Relaxed point defects in CdPbAl3As5 (P1)

Each is one defect in a periodic cell, named by the atoms that it adds and removes. Nearby atoms may have rearranged, and its site needn't be the most stable one. Unless it was free, the lattice is the bulk crystal's, which may come from another functional.

One Cd vacancy (Al18As30Cd5Pb6), relaxed in r2SCAN:
59
Lattice="-8.8276 6.5446 0.013 -17.6575 -0.0052 -0.0083 -17.6513 0.0291 13.1559" pbc="T T T"
As -19.333 1.888 0.592
As -13.446 1.902 0.59
As -7.576 1.896 0.611
Pb -23.552 3.908 1.288
Pb -17.66 3.908 1.296
Pb -11.724 3.86 1.413
As -19.172 6.022 2.079
As -13.286 5.985 2.148
As -25.076 5.975 2.168
Al -20.604 1.307 2.63
Al -14.662 1.272 2.654
Al -8.846 1.337 2.663
As -15.997 3.225 3.334
As -21.889 3.29 3.346
As -10.283 3.118 3.607
Al -26.551 5.148 3.998
Al -14.648 5.168 4.049
Al -20.636 5.343 3.964
As -7.296 0.578 4.449
As -19.096 0.609 4.456
As -13.034 0.895 4.485
Cd -23.568 2.65 5.272
Cd -17.665 2.662 5.289
As -30.918 4.273 5.914
As -19.345 4.578 5.945
As -25.224 4.561 5.99
Pb -14.666 0.068 6.502
Pb -26.558 0.119 6.594
Pb -29.495 6.47 6.595
As -28.15 2.239 7.154
As -22.105 2.101 7.392
As -16.21 2.115 7.408
Al -32.305 3.943 7.93
Al -26.51 3.898 7.994
Al -20.571 3.939 7.985
As -33.694 5.887 8.664
As -27.823 5.885 8.719
As -21.93 5.907 8.679
Al -29.352 1.397 9.177
Al -23.481 1.341 9.288
Al -17.591 1.34 9.29
As -30.85 3.296 9.86
As -24.969 3.281 9.863
As -19.071 3.288 9.865
Al -35.314 5.243 10.45
Al -29.439 5.239 10.508
Al -23.558 5.253 10.454
As -27.829 0.686 10.994
As -21.959 0.664 11.096
As -16.068 0.662 11.093
Al -32.375 2.611 11.73
Al -26.497 2.617 11.74
Al -20.608 2.612 11.74
As -39.703 4.545 12.256
As -33.814 4.548 12.269
As -27.937 4.533 12.327
Cd -29.394 0.044 13.031
Cd -32.337 6.554 13.138
Cd -26.438 6.555 13.137
